Relaxed structures from a DFT study of the step GeH4(g) → GeH3* + H* (at an adatom and the nearest rest atom (bare Si and bare Si)) on clean Si(111)-2×2 with adatoms

They can include metastable forms, forms that only their symmetry keeps from distorting, and reference structures, such as a clean host or a free molecule. Many lattices were held, and may come from another functional. Learned potentials proposed many of the starting structures, and made any amorphous part.

A slab (1 Ge, 16 H and 99 Si atoms), relaxed in r2SCAN+rVV10 with the first 36 atoms held:
116
Lattice="13.3149 0 0 6.6575 11.5311 0 0 0 26" pbc="T T F"
H 0 0 4.75
H 6.657 0 4.75
H 3.329 1.922 4.75
H 9.986 1.922 4.75
H 6.658 3.844 4.75
H 13.315 3.844 4.75
H 3.329 5.766 4.75
H 9.986 5.766 4.75
H 6.657 7.687 4.75
H 13.315 7.687 4.75
H 9.986 9.609 4.75
H 16.644 9.609 4.75
Si 0 0 6.24
Si 6.657 0 6.24
Si 3.329 1.922 6.24
Si 9.986 1.922 6.24
Si 6.658 3.844 6.24
Si 13.315 3.844 6.24
Si 3.329 5.766 6.24
Si 9.986 5.766 6.24
Si 6.657 7.687 6.24
Si 13.315 7.687 6.24
Si 9.986 9.609 6.24
Si 16.644 9.609 6.24
Si 2.219 0 7.025
Si 8.877 0 7.025
Si 5.548 1.922 7.025
Si 12.205 1.922 7.025
Si 2.219 3.844 7.025
Si 8.877 3.844 7.025
Si 5.548 5.766 7.025
Si 12.205 5.766 7.025
Si 8.877 7.687 7.025
Si 15.534 7.687 7.025
Si 5.548 9.609 7.025
Si 12.205 9.609 7.025
Si 5.544 1.922 9.333
Si 12.208 5.77 9.334
Si 5.55 9.605 9.334
Si 2.213 0.005 9.388
Si 12.208 1.922 9.385
Si 8.876 3.85 9.385
Si 15.528 3.838 9.388
Si 5.556 5.768 9.388
Si 8.874 7.683 9.389
Si 15.531 7.692 9.389
Si 12.213 9.607 9.388
Si 15.533 11.525 9.385
Si 4.45 0.019 10.14
Si 7.734 1.922 10.129
Si 4.45 3.824 10.14
Si 11.115 3.875 10.137
Si 14.4 5.766 10.149
Si 4.45 7.709 10.149
Si 11.108 7.666 10.149
Si 7.742 9.609 10.149
Si 17.772 11.5 10.138
Si 14.42 1.922 10.205
Si 7.769 5.765 10.206
Si 14.426 9.61 10.206
Si 4.48 0.056 12.495
Si 7.71 1.922 12.468
Si 4.481 3.787 12.495
Si 11.131 3.905 12.478
Si 14.343 5.758 12.506
Si 11.13 7.613 12.505
Si 17.787 7.761 12.505
Si 7.685 9.617 12.506
Si 17.788 11.469 12.479
Si 14.405 1.922 12.579
Si 7.776 5.775 12.582
Si 14.433 9.6 12.581
Si 9.993 1.922 12.902
Si 16.641 5.77 12.925
Si 9.984 9.603 12.926
Si 13.307 0.01 13.419
Si 3.312 1.922 13.36
Si 6.676 3.849 13.378
Si 13.307 3.834 13.42
Si 9.981 5.754 13.418
Si 6.659 7.682 13.408
Si 13.317 7.692 13.408
Si 16.639 9.62 13.418
Si 13.333 11.526 13.377
Si 9.989 1.923 15.138
Si 16.63 5.78 15.202
Si 9.971 9.599 15.202
Si 6.688 0.019 15.774
Si 3.339 1.923 15.753
Si 6.687 3.825 15.775
Si 13.2 3.939 15.827
Si 10.123 5.737 15.825
Si 13.24 7.549 15.814
Si 6.584 7.824 15.814
Si 16.779 9.639 15.824
Si 19.857 11.436 15.826
Si 15.549 3.968 16.332
Si 5.426 5.786 16.331
Si 15.587 7.614 16.321
Si 8.931 7.762 16.321
Si 12.083 9.588 16.331
Si 8.89 11.408 16.332
Si 9.015 0.176 16.385
Si 11.994 1.921 16.384
Si 9.014 3.668 16.388
Si 5.549 1.922 16.51
Si 12.2 5.76 16.926
Si 18.857 9.614 16.923
Si 16.633 5.778 17.611
Si 9.977 9.597 17.611
Si 9.995 1.919 17.825
H 5.534 1.921 18.005
Ge 9.991 1.884 20.219
H 9.238 0.654 20.727
H 11.423 1.835 20.75
H 9.309 3.135 20.774

A slab (1 Ge, 16 H and 99 Si atoms), relaxed in rev-vdW-DF2 with the first 36 atoms held:
116
Lattice="13.3149 0 0 6.6575 11.5311 0 0 0 26" pbc="T T F"
H 0 0 4.75
H 6.657 0 4.75
H 3.329 1.922 4.75
H 9.986 1.922 4.75
H 6.658 3.844 4.75
H 13.315 3.844 4.75
H 3.329 5.766 4.75
H 9.986 5.766 4.75
H 6.657 7.687 4.75
H 13.315 7.687 4.75
H 9.986 9.609 4.75
H 16.644 9.609 4.75
Si 0 0 6.24
Si 6.657 0 6.24
Si 3.329 1.922 6.24
Si 9.986 1.922 6.24
Si 6.658 3.844 6.24
Si 13.315 3.844 6.24
Si 3.329 5.766 6.24
Si 9.986 5.766 6.24
Si 6.657 7.687 6.24
Si 13.315 7.687 6.24
Si 9.986 9.609 6.24
Si 16.644 9.609 6.24
Si 2.219 0 7.025
Si 8.877 0 7.025
Si 5.548 1.922 7.025
Si 12.205 1.922 7.025
Si 2.219 3.844 7.025
Si 8.877 3.844 7.025
Si 5.548 5.766 7.025
Si 12.205 5.766 7.025
Si 8.877 7.687 7.025
Si 15.534 7.687 7.025
Si 5.548 9.609 7.025
Si 12.205 9.609 7.025
Si 5.542 1.922 9.34
Si 12.209 5.771 9.34
Si 5.551 9.604 9.341
Si 2.212 0.005 9.398
Si 12.208 1.922 9.394
Si 8.876 3.85 9.395
Si 15.528 3.838 9.398
Si 5.556 5.768 9.398
Si 8.874 7.682 9.399
Si 15.531 7.692 9.398
Si 12.213 9.607 9.398
Si 15.533 11.525 9.395
Si 7.732 1.921 10.145
Si 4.449 0.019 10.159
Si 14.419 1.922 10.226
Si 4.45 3.824 10.158
Si 11.116 3.877 10.153
Si 7.769 5.765 10.227
Si 14.399 5.765 10.168
Si 4.45 7.709 10.167
Si 11.109 7.665 10.167
Si 7.741 9.608 10.168
Si 14.427 9.609 10.227
Si 17.773 11.497 10.154
Si 4.482 0.06 12.523
Si 7.704 1.922 12.491
Si 4.483 3.784 12.522
Si 11.134 3.911 12.501
Si 14.337 5.757 12.534
Si 11.133 7.608 12.533
Si 17.789 7.767 12.533
Si 7.679 9.618 12.534
Si 17.791 11.464 12.502
Si 14.402 1.923 12.61
Si 7.776 5.776 12.612
Si 14.434 9.599 12.613
Si 9.994 1.922 12.914
Si 16.64 5.771 12.945
Si 9.983 9.603 12.946
Si 3.31 1.922 13.399
Si 6.677 3.849 13.417
Si 13.334 11.526 13.417
Si 13.305 0.009 13.462
Si 13.305 3.835 13.463
Si 9.982 5.753 13.46
Si 6.658 7.683 13.45
Si 13.317 7.692 13.45
Si 16.639 9.622 13.462
Si 9.989 1.924 15.161
Si 16.627 5.783 15.239
Si 9.969 9.599 15.24
Si 6.691 0.017 15.821
Si 3.337 1.924 15.798
Si 6.689 3.827 15.821
Si 13.191 3.948 15.877
Si 10.133 5.736 15.874
Si 13.233 7.54 15.863
Si 6.578 7.836 15.863
Si 16.791 9.642 15.875
Si 19.847 11.429 15.876
Si 9.019 0.178 16.431
Si 11.993 1.922 16.428
Si 9.017 3.668 16.433
Si 15.543 3.97 16.378
Si 5.426 5.79 16.377
Si 15.584 7.62 16.364
Si 8.928 7.758 16.367
Si 12.084 9.586 16.378
Si 8.884 11.409 16.378
Si 5.549 1.922 16.565
Si 12.199 5.761 17.025
Si 18.856 9.614 17.025
Si 16.631 5.782 17.689
Si 9.974 9.596 17.69
Si 9.996 1.922 17.892
H 5.533 1.922 18.073
Ge 9.994 1.897 20.299
H 9.231 0.661 20.818
H 11.438 1.843 20.836
H 9.31 3.162 20.854

A slab (1 Ge, 16 H and 99 Si atoms), relaxed in PBEsol with the first 36 atoms held:
116
Lattice="13.3149 0 0 6.6575 11.5311 0 0 0 26" pbc="T T F"
H 0 0 4.75
H 6.657 0 4.75
H 3.329 1.922 4.75
H 9.986 1.922 4.75
H 6.658 3.844 4.75
H 13.315 3.844 4.75
H 3.329 5.766 4.75
H 9.986 5.766 4.75
H 6.657 7.687 4.75
H 13.315 7.687 4.75
H 9.986 9.609 4.75
H 16.644 9.609 4.75
Si 0 0 6.24
Si 6.657 0 6.24
Si 3.329 1.922 6.24
Si 9.986 1.922 6.24
Si 6.658 3.844 6.24
Si 13.315 3.844 6.24
Si 3.329 5.766 6.24
Si 9.986 5.766 6.24
Si 6.657 7.687 6.24
Si 13.315 7.687 6.24
Si 9.986 9.609 6.24
Si 16.644 9.609 6.24
Si 2.219 0 7.025
Si 8.877 0 7.025
Si 5.548 1.922 7.025
Si 12.205 1.922 7.025
Si 2.219 3.844 7.025
Si 8.877 3.844 7.025
Si 5.548 5.766 7.025
Si 12.205 5.766 7.025
Si 8.877 7.687 7.025
Si 15.534 7.687 7.025
Si 5.548 9.609 7.025
Si 12.205 9.609 7.025
Si 5.543 1.922 9.331
Si 12.209 5.77 9.332
Si 5.551 9.604 9.332
Si 2.213 0.005 9.388
Si 12.208 1.922 9.386
Si 8.876 3.849 9.385
Si 15.528 3.838 9.388
Si 5.556 5.768 9.388
Si 8.874 7.682 9.389
Si 15.531 7.692 9.389
Si 12.213 9.607 9.388
Si 15.534 11.525 9.385
Si 4.45 0.019 10.14
Si 7.732 1.921 10.127
Si 4.451 3.824 10.139
Si 11.116 3.877 10.136
Si 14.4 5.765 10.15
Si 4.451 7.709 10.149
Si 11.109 7.665 10.149
Si 7.741 9.608 10.15
Si 17.773 11.498 10.136
Si 14.42 1.921 10.206
Si 7.769 5.764 10.207
Si 14.427 9.609 10.207
Si 4.485 0.062 12.496
Si 7.703 1.922 12.466
Si 4.485 3.781 12.495
Si 11.136 3.914 12.477
Si 14.335 5.757 12.508
Si 11.135 7.604 12.507
Si 17.791 7.769 12.508
Si 7.676 9.618 12.508
Si 17.793 11.461 12.478
Si 14.403 1.922 12.58
Si 7.776 5.776 12.583
Si 14.434 9.599 12.582
Si 9.995 1.922 12.861
Si 16.641 5.77 12.891
Si 9.983 9.602 12.89
Si 13.308 0.012 13.429
Si 3.309 1.922 13.364
Si 13.308 3.832 13.429
Si 6.679 3.851 13.384
Si 9.979 5.753 13.428
Si 6.661 7.68 13.417
Si 13.319 7.694 13.417
Si 16.636 9.621 13.428
Si 13.336 11.524 13.384
Si 9.99 1.923 15.104
Si 16.628 5.782 15.175
Si 9.969 9.597 15.174
Si 6.693 0.015 15.776
Si 3.334 1.923 15.753
Si 6.69 3.828 15.777
Si 13.192 3.946 15.829
Si 10.133 5.736 15.827
Si 13.235 7.54 15.815
Si 6.58 7.834 15.816
Si 16.79 9.64 15.828
Si 19.847 11.429 15.829
Si 15.545 3.974 16.316
Si 5.421 5.79 16.316
Si 15.588 7.615 16.304
Si 8.932 7.761 16.304
Si 12.079 9.584 16.314
Si 8.886 11.402 16.316
Si 9.023 0.181 16.373
Si 11.989 1.922 16.369
Si 9.021 3.664 16.374
Si 5.548 1.921 16.507
Si 12.2 5.761 16.957
Si 18.857 9.613 16.957
Si 16.631 5.781 17.605
Si 9.974 9.594 17.604
Si 9.998 1.921 17.82
H 5.531 1.921 18.015
Ge 9.995 1.896 20.216
H 9.235 0.662 20.73
H 11.434 1.845 20.75
H 9.31 3.157 20.767
